Relaxed structures from a DFT study of an O vacancy holding one H in amorphous In-Zn oxide (In:Zn = 1:1)

They can include metastable forms and reference structures, such as a clean host or a free molecule. Learned potentials proposed many of the starting structures, and made any amorphous part.

A periodic cell (HIn36O89Zn36, charge +1), relaxed in r2SCAN:
162
Lattice="12.7925 0 0 0 12.7925 0 0 0 12.7925" pbc="T T T"
Zn 8.891 0.655 0.029
O 3.95 9.438 0.117
Zn 9.042 9.694 0.204
O 2.876 4.017 0.418
O 3.636 12.172 0.362
O 1.783 1.504 0.527
O 8.468 5.979 0.483
In 12.541 0.967 0.553
Zn 4.761 3.437 0.576
In 5.665 12.778 0.622
O 11.304 6.46 0.686
O 11.909 3.14 0.844
In 6.62 6.887 0.822
In 0.122 8.138 0.791
O 8.591 2.725 0.925
O 7.32 8.973 1.017
O 10.543 0.693 1.132
O 1.371 10.096 1.231
O 1.347 6.551 1.268
O 7.574 0.122 1.428
Zn 12.515 5.046 1.369
Zn 9.707 6.183 2.024
O 9.453 10.207 2.015
In 2.614 0.195 2.087
In 3.262 9.605 2.06
Zn 7.373 1.974 2.246
In 10.358 2.724 2.202
O 5.739 3.215 2.308
Zn 2.267 3.498 2.275
O 0.516 12.639 2.299
In 9.597 12.203 2.49
O 4.815 0.274 2.55
O 12.206 8.759 2.595
O 6.017 6.812 2.792
O 0.744 4.547 2.913
O 8.908 7.642 3.035
In 0.323 10.586 3.03
O 10.123 4.631 3.068
Zn 2.063 6.31 3.128
Zn 10.435 8.844 3.065
In 7.567 9.57 3.065
O 5.403 9.98 3.17
O 3.19 7.952 3.279
O 9.059 1.338 3.405
O 3.434 4.773 3.421
O 2.699 1.894 3.451
O 2.765 11.247 3.489
In 5.512 5.001 3.561
H 6.667 1.529 3.831
O 11.295 11.714 3.81
In 4.784 1.939 3.866
O 11.685 2.159 3.933
Zn 4.745 11.647 3.916
Zn 12.565 0.47 3.997
O 8.261 11.441 4.096
Zn 0.06 3.66 4.445
In 4.997 8.188 4.414
Zn 7.519 0.333 4.471
O 0.836 9.69 4.939
Zn 10.048 1.807 4.988
Zn 10.024 4.884 4.953
Zn 8.808 7.628 4.975
O 10.217 9.153 5.026
O 5.475 3.514 5.143
O 7.138 8.729 5.104
O 1.654 6.285 5.238
O 4.394 0.279 5.328
O 4.936 6.279 5.377
In 10.007 11.213 5.434
O 0.985 0.017 5.548
Zn 2.31 1.486 5.491
In 3.171 4.805 5.525
O 1.618 3.339 5.693
In 2.341 11.091 5.689
O 9.097 3.285 5.837
O 3.753 9.378 5.802
O 11.748 4.374 5.943
Zn 11.965 9.131 5.863
O 9.519 6.331 6.072
In 1.9 8.146 6.133
O 10.333 0.45 6.341
O 7.226 0.947 6.271
Zn 0.257 5.695 6.523
In 7.052 3.133 6.574
O 12.462 7.555 6.93
O 11.61 10.844 6.919
Zn 12.273 0.097 6.952
O 8.6 11.077 7.052
In 7.622 9.272 7.174
In 5.393 0.284 7.261
In 10.598 3.224 7.41
In 5.437 6.144 7.41
Zn 0.995 3.052 7.55
O 3.777 4.672 7.519
O 1.787 9.938 7.53
O 2.534 1.62 7.555
O 7.146 4.934 7.609
O 3.937 11.591 7.647
In 8.629 0.34 7.739
O 3.098 7.415 7.745
In 10.6 6.892 7.758
O 5.932 8.263 7.775
O 12.205 2.015 8.012
O 5.675 2.28 8.041
In 3.913 9.394 8.02
O 9.486 8.636 8.053
O 0.942 4.949 8.317
Zn 10.195 10.577 8.324
Zn 0.206 10.441 8.434
O 8.925 2.406 8.534
O 10.429 4.92 8.573
O 0.525 12.392 8.602
In 3.766 2.874 8.669
In 2.59 12.655 8.865
O 6.797 12.727 8.903
In 2.802 5.899 9.152
In 8.388 4.737 9.311
O 9.698 12.32 9.422
O 5.071 6.253 9.504
Zn 12.376 5.301 9.698
O 7.525 9.685 9.653
O 11.559 10.217 9.702
O 4.178 1.015 9.853
O 11.303 6.913 9.939
In 6.242 7.973 9.943
In 12.622 0.986 9.979
Zn 9.067 8.53 9.974
O 8.162 6.723 10.142
O 4.387 9.315 10.055
Zn 9.484 1.54 10.187
In 6.184 1.676 10.215
O 3.462 4.104 10.324
O 1.652 1.845 10.423
O 6.875 3.704 10.512
In 7.704 11.61 10.508
Zn 11.867 8.576 10.639
O 2.436 11.708 10.781
Zn 5.256 4.913 10.866
O 11.117 1.805 11.081
O 2.506 6.737 11.055
Zn 10.877 11.502 11.068
O 7.908 0.984 11.196
O 9.614 4.413 11.252
O 0.199 4.529 11.341
Zn 4.054 10.84 11.362
Zn 1.84 3.499 11.458
Zn 3.704 8.083 11.522
In 3.08 0.879 11.743
In 9.955 6.464 11.746
O 9.953 8.576 11.698
Zn 11.341 3.591 11.805
O 0.454 9.027 11.783
O 5.996 11.347 11.83
O 12.54 12.301 11.757
O 5.719 7.738 11.939
O 9.207 11.407 12.029
Zn 1.109 10.832 12.084
O 5.106 1.768 12.315
In 7.828 4.096 12.43
Zn 2.3 5.768 12.637
O 5.871 4.959 12.739
Zn 5.907 9.601 12.735

A periodic cell (HIn36O89Zn36, charge +1), relaxed in HSE06:
162
Lattice="12.7925 0 0 0 12.7925 0 0 0 12.7925" pbc="T T T"
Zn 8.878 0.637 0.032
O 3.948 9.44 0.12
Zn 9.023 9.697 0.2
O 2.878 4.012 0.418
O 3.64 12.182 0.377
O 1.776 1.474 0.531
O 8.462 5.981 0.477
In 12.543 0.95 0.57
Zn 4.77 3.438 0.569
In 5.658 12.782 0.625
O 11.304 6.449 0.685
O 11.899 3.115 0.844
In 6.62 6.881 0.817
In 0.114 8.124 0.794
O 8.594 2.738 0.92
O 7.307 8.963 1.026
O 10.542 0.68 1.134
O 1.377 10.087 1.24
O 1.343 6.559 1.274
O 7.558 0.134 1.426
Zn 12.504 5.028 1.381
Zn 9.696 6.171 2.027
O 9.418 10.23 2.01
In 2.62 0.2 2.095
In 3.258 9.608 2.055
Zn 7.37 1.986 2.233
In 10.353 2.715 2.198
O 5.725 3.221 2.313
Zn 2.28 3.51 2.292
O 0.528 12.624 2.306
In 9.595 12.21 2.5
O 4.82 0.271 2.558
O 12.177 8.786 2.558
O 6.017 6.781 2.779
O 0.747 4.546 2.919
O 8.914 7.651 3.02
In 0.312 10.579 3.011
O 10.128 4.615 3.065
Zn 2.07 6.323 3.13
Zn 10.416 8.884 3.059
In 7.561 9.574 3.065
O 5.414 9.975 3.189
O 3.214 7.959 3.259
O 9.066 1.34 3.401
O 2.724 1.895 3.448
O 3.435 4.787 3.449
O 2.772 11.245 3.489
In 5.507 4.995 3.57
H 6.673 1.54 3.835
O 11.292 11.705 3.804
In 4.8 1.936 3.867
O 11.691 2.151 3.928
Zn 4.734 11.649 3.919
Zn 12.567 0.458 3.998
O 8.268 11.444 4.099
In 4.993 8.189 4.409
Zn 7.534 0.341 4.475
Zn 0.068 3.648 4.454
O 0.828 9.67 4.915
Zn 10.059 1.803 4.987
Zn 10.035 4.866 4.96
Zn 8.815 7.63 4.952
O 10.215 9.166 5.021
O 5.519 3.512 5.128
O 7.141 8.726 5.101
O 4.399 0.303 5.344
O 1.656 6.307 5.256
O 4.938 6.294 5.384
In 10.006 11.213 5.433
Zn 2.34 1.478 5.509
In 3.159 4.831 5.534
O 0.997 0.014 5.552
O 1.641 3.339 5.697
In 2.3 11.068 5.663
O 9.11 3.272 5.849
O 3.737 9.381 5.802
Zn 11.959 9.126 5.859
O 11.76 4.363 5.961
O 9.531 6.338 6.049
In 1.895 8.153 6.157
O 10.329 0.43 6.331
O 7.226 0.938 6.278
Zn 0.252 5.705 6.534
In 7.065 3.12 6.571
O 12.436 7.553 6.939
O 11.607 10.842 6.917
Zn 12.274 0.104 6.961
O 8.594 11.062 7.043
In 7.62 9.264 7.159
In 5.4 0.285 7.267
In 10.591 3.233 7.43
In 5.465 6.142 7.398
Zn 0.99 3.063 7.547
O 3.794 4.688 7.507
O 1.782 9.956 7.507
O 2.537 1.639 7.582
O 7.144 4.915 7.605
In 8.628 0.324 7.732
O 3.957 11.603 7.684
In 10.578 6.885 7.751
O 3.07 7.447 7.771
O 5.937 8.268 7.77
O 12.199 2.025 8.012
O 5.68 2.274 8.034
In 3.908 9.41 8.012
O 9.464 8.62 8.053
O 0.959 4.967 8.328
Zn 10.188 10.562 8.316
Zn 0.202 10.469 8.426
O 8.934 2.371 8.511
O 10.366 4.934 8.552
O 0.542 12.412 8.612
In 3.791 2.887 8.654
In 2.606 12.675 8.877
O 6.798 12.728 8.904
In 2.833 5.908 9.148
In 8.371 4.756 9.313
O 9.677 12.298 9.412
O 5.085 6.255 9.481
Zn 12.444 5.361 9.735
O 7.513 9.681 9.675
O 11.556 10.217 9.696
O 4.182 1.038 9.864
O 11.297 6.906 9.942
In 6.225 7.984 9.937
In 12.639 0.997 9.986
Zn 9.039 8.505 9.977
O 4.383 9.315 10.041
O 8.13 6.718 10.142
Zn 9.475 1.518 10.169
In 6.187 1.668 10.216
O 3.476 4.107 10.298
O 1.657 1.832 10.448
O 6.892 3.691 10.506
In 7.693 11.607 10.504
Zn 11.836 8.585 10.648
Zn 5.274 4.914 10.849
O 2.446 11.717 10.785
O 11.115 1.805 11.043
O 2.53 6.718 11.055
Zn 10.867 11.509 11.054
O 7.904 0.975 11.189
O 9.618 4.429 11.257
Zn 1.857 3.498 11.446
O 0.21 4.525 11.358
Zn 4.062 10.84 11.361
Zn 3.709 8.089 11.514
O 9.936 8.558 11.699
In 3.082 0.87 11.755
Zn 11.344 3.574 11.8
In 9.959 6.459 11.757
O 0.423 9.024 11.802
O 5.996 11.348 11.842
O 12.529 12.309 11.762
O 5.72 7.734 11.935
O 9.194 11.401 12.014
Zn 1.096 10.83 12.086
O 5.104 1.757 12.319
In 7.841 4.102 12.423
Zn 2.291 5.767 12.647
O 5.89 4.951 12.723
Zn 5.902 9.594 12.736
